Relaxed surfaces of Sr2GeTiO6 (P4/mmm)

Miller indices refer to the conventional cell with roughly a = 3.9 Å, c = 15.4 Å. A slab's termination, or an adsorbate's site, needn't be the most stable one. Unless it was free, the lattice is the bulk crystal's, which may come from another functional.

A (101) slab (12 Ge, 72 O, 24 Sr and 12 Ti atoms), relaxed in r2SCAN:
120
Lattice="7.7336 0 0 0 15.8308 0 0 0 26.649" pbc="T T F"
O 0.334 15.445 7.626
O 3.443 15.46 7.618
Sr 1.899 7.126 7.814
O 0.173 9.036 8.117
O 3.626 9.036 8.117
Ge 3.994 0.991 8.423
Ge 7.533 0.988 8.423
O 0.227 2.68 8.485
O 3.566 2.683 8.491
O 5.763 0.96 8.561
O 1.896 4.811 8.718
Sr 5.766 10.758 8.741
Sr 1.899 10.801 8.769
O 5.764 4.442 8.996
Ti 3.839 4.538 9.118
Ti 7.706 4.538 9.116
O 3.898 12.493 9.144
O 7.635 12.491 9.144
O 3.859 6.456 9.325
O 7.669 6.456 9.325
Sr 1.898 14.379 9.302
Sr 5.769 14.295 9.547
Ti 3.863 8.415 9.78
Ti 7.669 8.415 9.78
O 5.766 8.465 9.969
O 1.899 8.265 10.052
O 0.15 0.56 10.175
O 3.647 0.555 10.174
O 3.807 10.242 10.574
O 7.725 10.242 10.574
Sr 1.901 2.283 10.678
Sr 5.767 2.292 10.74
O 0.043 4.157 10.861
O 3.759 4.159 10.863
O 1.9 12.125 10.933
Ge 3.82 12.129 10.947
Ge 7.713 12.128 10.947
O 5.766 12.07 11.056
Sr 5.769 6.056 11.278
Sr 1.901 6.048 11.398
O 3.838 13.994 11.392
O 7.696 13.995 11.389
O 5.766 15.809 11.823
O 3.871 7.781 11.853
O 7.662 7.783 11.854
Ge 3.82 15.763 11.982
Ge 7.713 15.763 11.982
O 1.9 15.812 12.111
Sr 1.9 9.827 12.297
Sr 5.766 9.822 12.298
O 3.866 1.775 12.488
O 7.667 1.775 12.49
O 1.9 3.689 12.825
O 5.767 3.734 12.824
O 0.061 11.688 12.84
O 3.738 11.688 12.841
Ti 3.822 3.662 13.028
Ti 7.713 3.662 13.028
O 3.833 5.554 13.327
O 7.7 5.554 13.322
Sr 1.899 13.479 13.318
Sr 5.766 13.46 13.331
Ti 3.846 7.446 13.621
Ti 7.689 7.446 13.621
O 1.9 7.374 13.825
O 5.767 7.419 13.824
O 3.927 15.251 13.809
O 7.605 15.251 13.808
O -0.001 9.334 14.161
O 3.8 9.333 14.159
Sr 1.9 1.287 14.351
Sr 5.766 1.282 14.352
O 5.766 11.127 14.538
Ge 3.846 11.176 14.667
Ge 7.687 11.176 14.667
O 0.005 3.327 14.796
O 3.796 3.325 14.795
O 1.9 11.13 14.826
Sr 5.768 5.06 15.251
O 3.829 12.944 15.26
O 7.704 12.945 15.257
Sr 1.902 5.052 15.371
O 1.9 14.869 15.593
Ge 3.846 14.811 15.702
O 5.766 14.814 15.716
Ge 7.687 14.81 15.702
O 7.626 6.949 15.786
O 3.91 6.951 15.788
Sr 1.901 8.817 15.909
Sr 5.767 8.825 15.971
O 3.858 0.866 16.075
O 7.674 0.866 16.075
O 4.017 10.549 16.474
O 7.514 10.554 16.475
O 5.766 2.843 16.597
O 1.899 2.643 16.68
Ti 3.802 2.694 16.869
Ti 7.73 2.693 16.869
Sr 1.902 12.644 17.102
O 3.802 4.652 17.324
O 7.726 4.652 17.324
Sr 5.765 12.56 17.347
Ti 3.839 6.57 17.533
Ti 7.706 6.57 17.531
O 0.031 14.446 17.505
O 3.768 14.448 17.505
O 1.897 6.666 17.653
Sr 5.766 0.307 17.88
Sr 1.899 0.35 17.908
O 5.762 6.298 17.931
O 1.896 10.148 18.088
O 4.094 8.428 18.164
O 7.433 8.425 18.158
Ge 0.127 10.118 18.226
Ge 3.666 10.121 18.226
O 4.039 2.072 18.532
O 7.493 2.072 18.532
Sr 5.766 3.983 18.835
O 4.201 11.494 19.023
O 7.309 11.479 19.031

A (101) slab (6 Ge, 36 O, 12 Sr and 6 Ti atoms), relaxed in r2SCAN with the first 25 atoms held:
60
Lattice="3.8668 0 0 0 15.8308 0 0 0 26.1901" pbc="T T F"
O 0 4.135 10.973
Ge 0 12.12 10.991
O 1.933 12.114 10.989
Sr 1.933 6.026 11.45
O 0 13.942 11.45
O 0 7.918 11.926
Ge 0 15.764 11.909
O 1.933 15.77 11.91
O 0 1.739 12.363
Sr 1.933 9.829 12.407
Ti 0 3.654 12.846
O 1.933 3.663 12.848
O 0 11.642 12.864
O 0 5.554 13.325
Sr 1.933 13.47 13.325
O 1.933 7.446 13.801
Ti 0 7.454 13.803
O 0 15.297 13.785
Sr 1.933 1.28 14.242
O 0 9.37 14.286
O 0 3.19 14.723
Ge 0 11.176 14.74
O 1.933 11.169 14.739
Sr 1.933 5.082 15.199
O 0 12.997 15.199
O 0 15.112 7.679
Sr 1.933 7.131 7.968
O 0 8.847 8.141
Ge 0 0.885 8.317
O 1.933 1.018 8.313
O 0 2.736 8.585
O 1.933 4.744 8.844
Sr 1.933 10.832 8.796
Ti 0 4.458 9.182
O 0 12.393 9.159
Sr 1.933 14.381 9.31
O 0 6.456 9.388
O 1.933 8.35 10.05
Ti 0 8.466 10.018
O 0 0.48 10.118
Sr 1.933 2.115 10.579
O 0 10.23 10.585
O 1.933 14.845 15.608
O 0 7.017 15.702
Ge 0 14.888 15.681
O 0 0.848 16.025
Sr 1.933 8.819 16.196
O 1.933 2.732 16.574
O 0 10.784 16.662
Ti 0 2.72 16.845
Sr 1.933 12.713 16.979
O 0 4.712 17.094
Ti 0 6.45 17.476
O 0 14.381 17.471
O 1.933 6.582 17.591
Sr 1.933 0.451 17.89
O 0 8.455 18.055
O 0 1.937 18.416
Ge 0 10.152 18.37
O 1.933 10.62 18.645

A (001) slab (2 Ge, 12 O, 4 Sr and 2 Ti atoms), relaxed in r2SCAN with the first 10 atoms held:
20
Lattice="3.8668 0 0 0 3.8668 0 0 0 28.7893" pbc="T T F"
Ti 0 0 11.618
O 1.933 0 11.61
O 0 1.933 11.61
O 0 0 13.594
Sr 1.933 1.933 13.58
O 1.933 0 15.45
O 0 1.933 15.45
Ge 0 0 15.456
O 0 0 17.335
Sr 1.933 1.933 17.335
O 1.933 0 7.701
O 0 1.933 7.701
Ti 0 0 7.792
Sr 1.933 1.933 9.534
O 0 0 9.642
Ge 0 0 19.245
O 1.933 0 19.212
O 0 1.933 19.212
Sr 1.933 1.933 20.943
O 0 0 21.101

A (100) slab (6 Ge, 36 O, 12 Sr and 6 Ti atoms), relaxed in r2SCAN with the first 20 atoms held:
60
Lattice="3.8668 0 0 0 15.3513 0 0 0 25.067" pbc="T T F"
O 0 0 11.567
Ge 0 1.879 11.567
O 1.933 1.885 11.567
O 0 3.741 11.567
Ti 0 5.717 11.567
O 1.933 5.725 11.567
O 0 7.676 11.567
Ti 0 9.635 11.567
O 1.933 9.626 11.567
O 0 11.61 11.567
Ge 0 13.473 11.567
O 1.933 13.466 11.567
Sr 1.933 0 13.5
O 0 1.885 13.5
Sr 1.933 3.755 13.5
O 0 5.725 13.5
Sr 1.933 7.676 13.5
O 0 9.626 13.5
Sr 1.933 11.597 13.5
O 0 13.466 13.5
O 1.933 5.712 7.607
O 1.933 9.639 7.607
O 0 0 7.718
O 0 3.7 7.674
Ti 0 5.709 7.733
O 0 7.676 7.68
Ti 0 9.642 7.733
O 0 11.651 7.674
Ge 0 1.864 7.836
O 1.933 1.864 7.807
Ge 0 13.487 7.836
O 1.933 13.487 7.807
Sr 1.933 3.755 9.53
Sr 1.933 7.676 9.465
Sr 1.933 11.596 9.53
Sr 1.933 0 9.601
O 0 5.714 9.564
O 0 9.637 9.564
O 0 1.887 9.68
O 0 13.464 9.68
O 0 0 15.415
Ge 0 1.888 15.435
O 1.933 1.895 15.415
O 0 3.764 15.433
O 0 11.587 15.433
Ge 0 13.463 15.435
O 1.933 13.456 15.415
Ti 0 5.721 15.519
O 1.933 5.734 15.475
O 0 7.676 15.476
Ti 0 9.63 15.519
O 1.933 9.617 15.475
Sr 1.933 0 17.166
Sr 1.933 3.753 17.203
Sr 1.933 7.676 17.23
Sr 1.933 11.598 17.203
O 0 1.891 17.321
O 0 13.46 17.321
O 0 5.724 17.421
O 0 9.627 17.421
